Relaxed structures from a DFT study of a Ge dangling bond (backed by three Ge) near the interface of Al2O3 on Ge(001)

They can include metastable forms and reference structures, such as a clean host or a free molecule. Learned potentials proposed many of the starting structures, and made any amorphous part.

A reaction's end (Al52Ge96H4O90), relaxed in r2SCAN:
242
Lattice="11.3521 0 0 0 11.3521 0 0.9681 0.4424 29.8057" pbc="T T T"
O 8.524 8.725 0.072
Ge 5 10.584 0.421
Ge 2.045 1.957 0.506
Ge 4.381 4.225 0.488
Ge 7.463 1.425 0.688
Ge 10.569 4.885 0.73
Ge 1.057 6.541 0.813
Ge 7.44 7.441 0.839
Ge 9.872 9.706 0.873
Ge 3.328 0.324 1.892
Ge 5.957 2.934 1.927
Ge 0.269 3.03 1.903
Ge 3.054 5.735 1.962
Ge 5.803 8.804 1.971
Ge 8.822 5.851 2.108
Ge 0.218 8.468 2.085
Ge 8.749 0.059 2.188
Ge 1.724 10.129 3.228
Ge 4.437 7.262 3.335
Ge 10.254 1.559 3.386
Ge 7.309 4.416 3.382
Ge 4.601 1.6 3.506
Ge 1.723 4.302 3.464
Ge 7.296 10.008 3.543
Ge 10.153 7.231 3.631
Ge 0.324 0.14 4.785
Ge 8.767 2.975 4.789
Ge 5.896 5.861 4.79
Ge 3.047 8.686 4.769
Ge 5.936 0.132 4.92
Ge 3.121 2.945 4.912
Ge 0.277 5.742 4.88
Ge 8.727 8.651 4.975
Ge 1.656 7.249 6.244
Ge 1.689 1.525 6.3
Ge 7.37 1.573 6.276
Ge 4.515 4.431 6.261
Ge 10.175 4.359 6.273
Ge 7.296 7.215 6.317
Ge 4.464 10.057 6.263
Ge 10.201 10.113 6.256
Ge 8.776 0.155 7.695
Ge 11.588 2.947 7.697
Ge 5.93 2.998 7.679
Ge 3.084 5.835 7.671
Ge 8.753 5.789 7.682
Ge 11.57 8.646 7.669
Ge 5.882 8.664 7.704
Ge 3.075 11.454 7.722
Ge 4.521 1.542 9.104
Ge 10.168 1.553 9.13
Ge 1.668 4.398 9.102
Ge 7.349 4.397 9.111
Ge 4.479 7.236 9.111
Ge 10.153 7.223 9.115
Ge 1.609 10.052 9.107
Ge 7.327 10.086 9.118
Ge 3.067 2.934 10.512
Ge 8.744 2.973 10.525
Ge 5.937 5.841 10.499
Ge 11.589 5.809 10.543
Ge 3.025 8.636 10.49
Ge 8.712 8.63 10.538
Ge 11.537 11.456 10.538
Ge 5.946 0.174 10.576
Ge 1.593 1.529 11.942
Ge 4.53 4.387 11.854
Ge 4.434 10.053 11.869
Ge 7.377 1.621 12.033
Ge 10.166 4.362 11.951
Ge 1.622 7.276 11.976
Ge 7.273 7.255 12.008
Ge 10.053 10.105 11.971
Ge 3.105 5.76 13.23
Ge 8.721 5.755 13.349
Ge 3.044 11.455 13.311
Ge 11.529 2.889 13.408
Ge 5.915 3.073 13.403
Ge 11.513 8.744 13.374
Ge 5.857 8.776 13.379
Ge 8.645 11.439 13.505
Ge 4.753 1.269 14.64
Ge 1.821 4.24 14.636
Ge 4.489 7.134 14.688
Ge 10.223 7.138 14.711
Ge 1.654 10.083 14.845
Ge 7.529 4.265 14.936
H 8.041 9.17 14.858
Ge 6.614 10.665 14.877
Ge 10.294 1.392 14.992
Ge 11.791 5.751 15.863
Ge 6.255 6.055 16.05
Ge 2.771 8.259 16.036
Ge 3.135 2.672 16.059
Ge 8.666 8.432 16.063
Ge 8.431 2.28 16.256
Ge 0.684 0.324 16.539
O 7.245 7.471 16.734
O 1.467 7.016 16.822
Ge 6.142 1.185 16.864
H 11.063 5.079 17.036
O 1.774 1.819 17.088
O 3.531 9.108 17.334
O 9.056 9.573 17.298
O 6.121 3.06 17.456
O 3.497 3.529 17.629
O 5.772 5.874 17.78
O 8.828 2.529 18.063
O 11.761 10.904 18.063
Al 5.154 4.264 18.408
O 6.288 9.434 18.474
Al 1.872 3.115 18.562
Al 1.07 6.757 18.596
Al 6.574 7.546 18.574
O 6.275 0.962 18.723
Al 4.536 9.166 18.691
Al 7.186 2.525 18.927
O 1.7 5.083 18.867
O 11.461 3.06 18.996
Al 8.695 9.401 18.999
O 1.484 8.291 19.234
O 10.809 6.22 19.33
O 8.185 7.683 19.343
Al 11.891 9.74 19.385
Al 9.928 2.242 19.574
O 4.973 7.69 19.559
O 6.571 3.944 19.723
O 10.277 9.075 19.791
O 4.351 10.505 19.814
Al 6.215 10.899 19.808
O 4.34 4.771 19.865
Al 11.261 4.583 20.027
O 7.981 10.617 20.006
O 2.512 2.98 20.238
O 8.129 1.958 20.325
Al 9.858 7.395 20.344
Al 2.696 4.896 20.389
O 10.277 0.75 20.568
O 9.817 3.775 20.705
O 1.393 10.708 20.713
Al 5.628 4.419 21.141
O 2.97 6.541 21.149
Al 3.134 10.524 21.091
O 1.071 4.941 21.336
Al 4.515 7.476 21.271
Al 8.355 0.365 21.386
Al 11.608 0.444 21.649
Al 8.449 3.155 21.616
O 6.336 11.625 21.584
O 5.662 6.118 21.676
O 8.81 6.93 21.783
O 11.192 7.361 21.754
Al 2.732 2.359 21.889
O 3.5 0.673 21.999
Al 1.415 6.589 21.979
O 3.574 9.012 21.966
O 4.62 3.257 22.053
O 6.328 8.468 22.081
O 0.988 1.876 22.348
O 7.29 4.247 22.334
Al 7.109 6.911 22.26
O 8.761 1.689 22.585
O 8.455 10.362 22.735
Al 5.096 0.661 22.828
Al 10.037 7.084 23.072
Al 6.839 9.706 23.203
O 11.284 10.875 23.151
O 2.621 3.229 23.508
O 1.748 6.694 23.635
Al 3.936 9.133 23.717
O 5.244 10.43 23.679
Al 4.348 3.419 23.807
O 7.445 6.428 23.944
Al 9.781 10.255 23.981
Al 0.928 2.681 24.064
Al 7.133 4.58 24.109
O 4.94 1.779 24.219
O 10.394 5.774 24.244
O 9.985 8.451 24.18
Al 8.881 1.832 24.299
O 10.306 2.89 24.424
O 4.502 7.651 24.355
O 5.32 4.78 24.498
Al 1.083 10.906 24.547
O 7.403 2.777 24.583
O 2.653 10.036 24.61
Al 12.14 5.907 24.75
O 7.141 9.049 24.898
O 9.063 11.569 25.012
O 1.329 1.222 25.068
O 0.887 4.221 25.188
Al 9.946 4.386 25.404
Al 4.896 6.356 25.412
Al 7.676 7.395 25.412
O 11.254 10.048 25.575
O 8.167 4.724 25.696
Al 5.213 1.426 25.98
Al 10.732 8.25 25.95
O 12.016 6.967 26.157
O 6.613 11.691 26.171
Al 7.313 3.239 26.345
Al 6.46 9.94 26.334
O 3.747 0.571 26.415
O 9.074 7.61 26.439
Al 3.262 10.136 26.359
O 6.341 6.841 26.471
O 2.769 3.09 26.66
O 3.76 5.876 26.684
Al 8.416 11.667 26.747
Al 2.154 1.428 26.78
O 5.655 2.945 26.765
O 8.519 2.138 26.925
O 4.891 9.586 26.949
Al 0.928 3.819 26.969
O 2.767 8.497 26.955
O 10.465 4.039 27.055
O 1.722 10.955 27.23
Al 2.144 6.826 27.272
O 7.952 9.946 27.356
Al 11.289 10.568 27.439
O 11.952 2.151 27.507
Al 3.473 4.347 27.604
O 10.005 11.735 27.584
O 10.734 8.906 27.658
Al 10.154 2.264 27.783
O 1.785 5.081 27.867
Al 9.012 8.644 27.983
Al 6.396 6.795 28.282
Al 3.876 8.595 28.44
O 6.221 5.158 28.866
O 7.998 7.433 28.905
H 5.533 10.546 28.868
O 2.639 1.342 28.962
O 2.539 7.322 28.974
Al 2.147 11.024 29.006
O 5.249 7.771 29.056
H 10.959 5.072 29.157
O 11.781 10.787 29.311
O 9.605 2.592 29.441
O 3.95 3.765 29.356
O 3.308 9.903 29.462
O 7.304 0.753 29.659

A reaction's end (Al52Ge96H4O90), relaxed in r2SCAN:
242
Lattice="11.3521 0 0 0 11.3521 0 0.9681 0.4424 29.8057" pbc="T T T"
O 8.548 8.738 0.093
Ge 5.05 10.557 0.44
Ge 2.098 1.955 0.504
Ge 4.423 4.21 0.478
Ge 7.516 1.401 0.71
Ge 10.617 4.855 0.724
Ge 1.094 6.52 0.81
Ge 7.483 7.433 0.847
Ge 9.913 9.704 0.876
Ge 3.377 0.303 1.888
Ge 6.002 2.912 1.918
Ge 0.321 3.006 1.901
Ge 3.102 5.717 1.947
Ge 5.853 8.779 1.992
Ge 8.874 5.829 2.097
Ge 0.268 8.451 2.069
Ge 8.8 0.035 2.209
Ge 1.787 10.094 3.216
Ge 4.494 7.221 3.334
Ge 10.323 1.524 3.385
Ge 1.787 4.272 3.45
Ge 7.37 4.382 3.369
Ge 4.671 1.561 3.499
Ge 7.363 9.966 3.549
Ge 10.215 7.203 3.616
Ge 0.396 0.1 4.775
Ge 8.835 2.939 4.775
Ge 5.959 5.817 4.78
Ge 3.11 8.646 4.76
Ge 6.012 0.09 4.915
Ge 3.19 2.907 4.888
Ge 0.343 5.709 4.859
Ge 8.795 8.607 4.972
Ge 4.586 4.376 6.245
Ge 1.728 7.198 6.23
Ge 4.55 10.002 6.245
Ge 10.28 10.065 6.241
Ge 1.778 1.478 6.277
Ge 7.46 1.52 6.266
Ge 10.253 4.316 6.25
Ge 7.37 7.161 6.303
Ge 6.003 2.932 7.649
Ge 0.295 8.595 7.649
Ge 0.329 2.905 7.661
Ge 8.828 5.732 7.66
Ge 3.155 5.775 7.652
Ge 5.958 8.599 7.691
Ge 3.176 11.406 7.689
Ge 8.879 11.461 7.691
Ge 4.608 1.486 9.093
Ge 10.302 1.51 9.113
Ge 1.744 4.339 9.093
Ge 7.425 4.32 9.069
Ge 4.558 7.154 9.094
Ge 10.232 7.163 9.087
Ge 1.72 9.997 9.054
Ge 7.411 10.031 9.083
Ge 3.1 8.565 10.447
Ge 3.151 2.874 10.505
Ge 8.847 2.92 10.474
Ge 5.992 5.714 10.469
Ge 11.661 5.75 10.525
Ge 8.792 8.568 10.496
Ge 0.376 11.43 10.503
Ge 6.047 11.464 10.551
Ge 4.517 9.978 11.808
Ge 10.25 10.026 11.833
Ge 4.632 4.249 11.888
Ge 10.236 4.3 11.932
Ge 7.378 7.103 11.918
Ge 1.706 7.21 11.947
Ge 1.79 1.442 12.01
Ge 7.504 1.569 11.982
Ge 3.195 5.703 13.202
Ge 5.883 8.555 13.211
Ge 11.604 8.698 13.331
Ge 8.936 11.417 13.327
Ge 11.569 2.787 13.367
Ge 6.014 2.896 13.446
Ge 8.79 5.691 13.358
Ge 3.295 11.364 13.412
Ge 1.677 4.347 14.542
Ge 7.122 10.238 14.463
Ge 5.306 0.819 14.695
Ge 4.477 7.123 14.7
Ge 10.077 7.327 14.685
Ge 1.676 10.104 14.831
Ge 10.246 1.424 15.014
Ge 7.511 4.263 14.952
H 3.937 1.845 15.759
Ge 11.642 5.88 15.843
Ge 6.263 6.106 16.044
Ge 2.708 8.259 16.039
Ge 8.398 8.751 15.954
Ge 2.836 2.863 16.095
Ge 8.317 2.286 16.263
Ge 0.623 0.336 16.547
O 7.238 7.517 16.724
Ge 6.585 0.377 16.83
O 1.407 7.027 16.833
H 10.996 5.103 17.003
O 1.619 1.927 17.131
O 3.456 9.084 17.349
O 9.008 9.632 17.322
O 6.097 3.361 17.601
O 3.315 3.713 17.586
O 5.623 6.04 17.74
O 8.774 2.6 17.998
O 11.754 10.896 18.064
Al 4.904 4.424 18.213
O 6.175 9.471 18.39
O 6.196 0.936 18.582
Al 1.751 3.199 18.63
Al 1.012 6.761 18.63
Al 6.512 7.615 18.563
Al 4.445 9.181 18.714
Al 7.061 2.559 18.853
O 1.694 5.132 18.895
Al 8.671 9.41 19.021
O 11.377 3.106 19.07
O 8.122 7.713 19.345
O 1.442 8.294 19.258
O 10.751 6.225 19.363
Al 11.859 9.748 19.41
Al 9.831 2.245 19.593
O 4.947 7.75 19.612
O 4.386 4.746 19.829
O 10.242 9.084 19.808
O 4.279 10.538 19.812
Al 6.127 10.97 19.805
O 7.867 10.563 20.025
O 8.122 1.813 20.147
O 6.802 3.773 20.15
Al 11.12 4.593 20.128
O 2.491 3.02 20.248
Al 2.703 4.914 20.401
Al 9.801 7.408 20.371
O 10.241 0.745 20.599
O 9.657 3.78 20.695
O 1.357 10.723 20.727
Al 3.093 10.56 21.116
Al 5.572 4.445 21.185
O 2.957 6.542 21.168
Al 8.288 0.396 21.343
O 1.027 4.949 21.348
Al 4.503 7.522 21.323
Al 8.098 3.242 21.39
O 6.235 0.355 21.521
Al 11.577 0.463 21.661
O 5.585 6.131 21.702
O 8.761 6.954 21.809
O 11.152 7.367 21.776
Al 2.689 2.405 21.918
O 3.449 0.712 22.021
Al 1.382 6.592 21.99
O 3.536 9.045 21.984
O 4.507 3.342 22.083
O 6.283 8.428 22.144
O 0.947 1.904 22.348
Al 7.066 6.838 22.315
O 8.488 1.804 22.488
O 7.268 4.392 22.475
O 8.39 10.41 22.734
Al 5.061 0.699 22.827
Al 9.99 7.108 23.097
Al 6.809 9.69 23.23
O 11.245 10.899 23.161
O 2.557 3.252 23.549
O 1.724 6.694 23.646
Al 3.913 9.173 23.728
O 5.228 10.465 23.666
Al 4.284 3.474 23.848
O 7.408 6.477 24.023
Al 9.726 10.301 23.978
Al 0.86 2.698 24.068
O 4.914 1.831 24.212
Al 8.792 1.895 24.18
Al 7.108 4.615 24.211
O 9.941 8.494 24.189
O 10.355 5.811 24.277
O 10.252 2.9 24.392
O 4.472 7.701 24.389
O 5.276 4.818 24.551
O 2.628 10.066 24.618
Al 1.051 10.926 24.55
O 7.359 2.801 24.681
Al 12.102 5.93 24.765
O 7.12 9.104 24.936
O 9.026 11.656 24.976
O 1.285 1.24 25.071
O 12.167 4.238 25.203
Al 9.93 4.385 25.416
Al 4.887 6.405 25.435
Al 7.659 7.457 25.455
O 11.235 10.071 25.585
O 8.157 4.744 25.77
Al 5.197 1.478 25.974
Al 10.72 8.282 25.962
O 6.591 0.39 26.186
O 12.006 6.992 26.174
O 3.738 0.596 26.393
Al 7.293 3.266 26.433
Al 6.449 9.998 26.371
Al 3.254 10.158 26.364
O 6.325 6.895 26.507
O 9.065 7.659 26.465
O 2.762 3.109 26.619
O 3.763 5.901 26.704
Al 8.409 11.733 26.734
Al 2.143 1.448 26.753
O 5.6 2.999 26.805
Al 0.923 3.832 26.98
O 2.771 8.513 26.959
O 4.883 9.626 26.986
O 8.458 2.169 27.084
O 10.452 4.025 27.073
O 1.725 10.976 27.23
Al 2.151 6.835 27.275
O 7.954 10.004 27.371
Al 11.292 10.596 27.434
O 10.018 0.419 27.541
O 11.971 2.168 27.534
Al 3.506 4.337 27.575
O 10.737 8.939 27.675
Al 10.16 2.278 27.812
O 1.802 5.082 27.868
Al 9.011 8.696 27.998
Al 6.4 6.824 28.308
Al 3.877 8.617 28.447
O 6.275 5.176 28.878
O 8.003 7.473 28.917
H 5.575 10.511 28.895
O 2.676 1.355 28.963
O 2.541 7.338 28.973
Al 2.154 11.048 29.002
O 5.239 7.782 29.087
H 10.998 5.034 29.157
O 3.985 3.766 29.348
O 11.786 10.825 29.312
O 9.699 2.561 29.508
O 3.301 9.919 29.477
O 7.358 0.721 29.691

A reaction's end (Al52Ge96H4O90), relaxed in HSE06:
242
Lattice="11.3521 0 0 0 11.3521 0 0.9681 0.4424 29.8057" pbc="T T T"
O 8.531 8.744 0.082
Ge 5.007 10.563 0.445
Ge 2.055 1.96 0.531
Ge 4.384 4.236 0.486
Ge 7.464 1.426 0.679
Ge 10.598 4.883 0.747
Ge 1.075 6.552 0.812
Ge 7.467 7.453 0.821
Ge 9.877 9.711 0.864
Ge 3.347 0.321 1.903
Ge 5.969 2.941 1.918
Ge 0.307 3.045 1.936
Ge 3.076 5.749 1.961
Ge 5.841 8.8 1.99
Ge 8.845 5.863 2.104
Ge 0.238 8.483 2.075
Ge 8.778 0.077 2.179
Ge 1.754 10.129 3.226
Ge 4.471 7.261 3.34
Ge 10.286 1.562 3.392
Ge 7.336 4.415 3.37
Ge 4.635 1.603 3.506
Ge 1.764 4.32 3.476
Ge 7.343 10.015 3.543
Ge 10.188 7.24 3.625
Ge 0.363 0.142 4.784
Ge 8.8 2.984 4.784
Ge 5.935 5.86 4.786
Ge 3.085 8.692 4.768
Ge 5.986 0.14 4.913
Ge 3.165 2.955 4.913
Ge 0.316 5.758 4.877
Ge 8.774 8.659 4.978
Ge 1.7 7.254 6.245
Ge 4.521 10.061 6.247
Ge 1.734 1.528 6.293
Ge 7.419 1.574 6.279
Ge 4.563 4.435 6.265
Ge 10.216 4.368 6.259
Ge 7.345 7.209 6.309
Ge 10.256 10.115 6.261
Ge 8.841 0.164 7.698
Ge 0.281 2.961 7.677
Ge 5.979 2.998 7.677
Ge 3.131 5.842 7.671
Ge 8.807 5.791 7.681
Ge 0.277 8.654 7.677
Ge 5.936 8.663 7.686
Ge 3.144 11.463 7.7
Ge 4.564 1.554 9.105
Ge 10.24 1.571 9.131
Ge 1.705 4.403 9.09
Ge 7.41 4.382 9.106
Ge 4.535 7.248 9.103
Ge 10.209 7.226 9.114
Ge 1.704 10.059 9.088
Ge 7.387 10.08 9.095
Ge 6.01 0.168 10.545
Ge 3.092 2.941 10.511
Ge 8.805 2.969 10.542
Ge 5.989 5.831 10.466
Ge 11.649 5.817 10.542
Ge 3.097 8.646 10.504
Ge 8.783 8.649 10.533
Ge 11.676 11.496 10.5
Ge 4.562 4.398 11.818
Ge 4.512 10.083 11.873
Ge 10.23 10.118 11.883
Ge 1.687 1.526 12.006
Ge 7.438 1.566 12.022
Ge 10.254 4.349 11.954
Ge 7.349 7.215 11.959
Ge 1.696 7.275 11.977
Ge 5.933 3.049 13.309
Ge 3.173 5.778 13.254
Ge 8.828 5.781 13.329
Ge 5.867 8.67 13.305
Ge 11.623 8.773 13.355
Ge 3.142 11.436 13.392
Ge 8.956 11.518 13.417
Ge 11.55 2.864 13.46
Ge 1.798 4.315 14.64
Ge 7.356 10.095 14.598
Ge 4.647 1.502 14.724
Ge 10.188 7.315 14.688
Ge 7.448 4.328 14.78
Ge 4.471 7.207 14.754
Ge 1.649 10.156 14.919
Ge 10.125 1.625 15.156
Ge 11.769 5.895 15.833
Ge 6.453 0.503 15.971
Ge 6.258 6.063 15.996
Ge 8.548 8.58 16.034
Ge 3.1 2.793 16.107
Ge 2.779 8.358 16.159
Ge 7.927 2.483 16.378
Ge 0.574 0.437 16.564
O 7.454 7.25 16.67
O 1.504 7.063 16.821
H 11.046 5.216 17.012
O 1.765 1.908 17.082
O 6.373 3.139 17.378
O 9.093 9.498 17.383
H 5.949 11.511 17.361
O 3.596 9.116 17.465
O 3.576 3.543 17.645
O 5.783 5.846 17.721
O 8.702 2.332 18.052
O 11.714 10.985 18.072
O 6.477 9.153 18.209
Al 5.249 4.22 18.399
Al 6.6 7.35 18.549
Al 1.839 3.144 18.573
Al 0.987 6.75 18.586
Al 4.784 9.172 18.692
O 1.684 5.084 18.805
Al 7.045 2.399 18.974
O 11.408 3.056 18.978
Al 8.353 9.361 18.991
O 5.792 1.247 19.205
O 1.261 8.318 19.182
O 10.748 6.198 19.327
O 8.141 7.568 19.388
Al 11.697 9.773 19.375
Al 9.863 2.219 19.535
O 5.059 7.673 19.576
O 6.593 3.933 19.734
O 4.361 4.771 19.826
O 10.065 9.152 19.831
O 4.455 10.386 19.929
Al 11.196 4.572 20.027
O 7.714 10.644 20.053
O 2.489 3.005 20.224
Al 6.03 11.275 20.217
O 8.111 1.878 20.339
Al 2.704 4.919 20.328
Al 9.786 7.427 20.327
O 10.267 0.694 20.553
O 9.761 3.732 20.673
O 1.359 10.687 20.691
Al 5.615 4.419 21.136
O 2.949 6.567 21.081
Al 3.097 10.468 21.089
O 1.057 4.956 21.274
Al 4.521 7.487 21.263
Al 8.551 11.658 21.346
Al 11.623 0.432 21.649
Al 8.398 3.113 21.597
O 5.648 6.118 21.696
O 11.159 7.361 21.716
O 8.77 6.97 21.817
Al 2.724 2.383 21.872
Al 1.389 6.599 21.922
O 3.448 0.645 22.012
O 3.513 8.982 22.005
O 6.259 11.506 21.991
O 4.561 3.292 22.061
O 6.241 8.5 22.115
O 0.971 1.884 22.323
O 7.257 4.208 22.331
Al 7.068 6.968 22.283
O 8.809 1.668 22.565
O 8.499 10.332 22.674
Al 4.904 0.587 23.059
Al 10.033 7.092 23.054
Al 6.759 9.86 23.105
O 11.275 10.879 23.152
O 2.576 3.238 23.497
O 1.702 6.687 23.582
Al 4.297 3.446 23.808
Al 3.855 9.056 23.761
O 5.11 10.367 23.866
Al 0.897 2.681 24.047
O 7.387 6.428 23.951
Al 9.761 10.239 23.962
Al 7.106 4.574 24.092
O 10.376 5.776 24.23
O 10.003 8.447 24.172
O 4.826 1.815 24.309
Al 8.866 1.826 24.278
O 10.296 2.883 24.418
O 4.426 7.585 24.393
O 5.299 4.76 24.524
O 7.371 2.75 24.553
O 2.588 10.01 24.639
Al 1.046 10.902 24.559
Al 12.119 5.914 24.724
O 7.131 9.105 24.833
O 1.315 1.224 25.05
O 9.03 11.556 24.982
O 0.867 4.229 25.178
Al 9.931 4.383 25.383
Al 4.894 6.327 25.44
Al 7.632 7.455 25.37
O 11.216 10.055 25.58
O 8.153 4.694 25.66
Al 10.711 8.247 25.933
Al 5.174 1.455 26.051
O 12.016 6.977 26.136
O 6.579 11.717 26.167
Al 7.305 3.218 26.306
Al 6.413 9.964 26.263
O 9.037 7.628 26.403
Al 3.241 10.142 26.364
O 3.714 0.577 26.462
O 6.333 6.871 26.471
O 2.75 3.092 26.677
O 3.76 5.869 26.723
Al 8.396 11.66 26.712
Al 2.112 1.434 26.752
O 5.67 2.954 26.812
O 8.518 2.127 26.882
Al 0.899 3.829 26.954
O 10.442 4.043 27.041
O 2.753 8.504 26.967
O 4.872 9.6 26.952
O 1.686 10.968 27.222
Al 2.136 6.834 27.268
O 7.908 9.952 27.314
Al 11.257 10.561 27.429
O 11.925 2.157 27.481
Al 3.432 4.353 27.627
O 10.697 8.898 27.646
O 9.976 11.728 27.571
Al 10.13 2.261 27.754
O 1.754 5.089 27.863
Al 8.97 8.656 27.931
Al 6.385 6.822 28.279
Al 3.874 8.613 28.431
O 6.233 5.196 28.894
O 7.993 7.463 28.902
H 5.538 10.507 28.9
O 2.581 1.358 29.015
O 2.542 7.319 28.974
Al 2.126 11.037 28.988
O 5.241 7.791 29.064
H 10.983 5.036 29.183
O 11.765 10.775 29.295
O 9.579 2.587 29.411
O 3.942 3.774 29.378
O 3.288 9.92 29.449
O 7.293 0.746 29.703
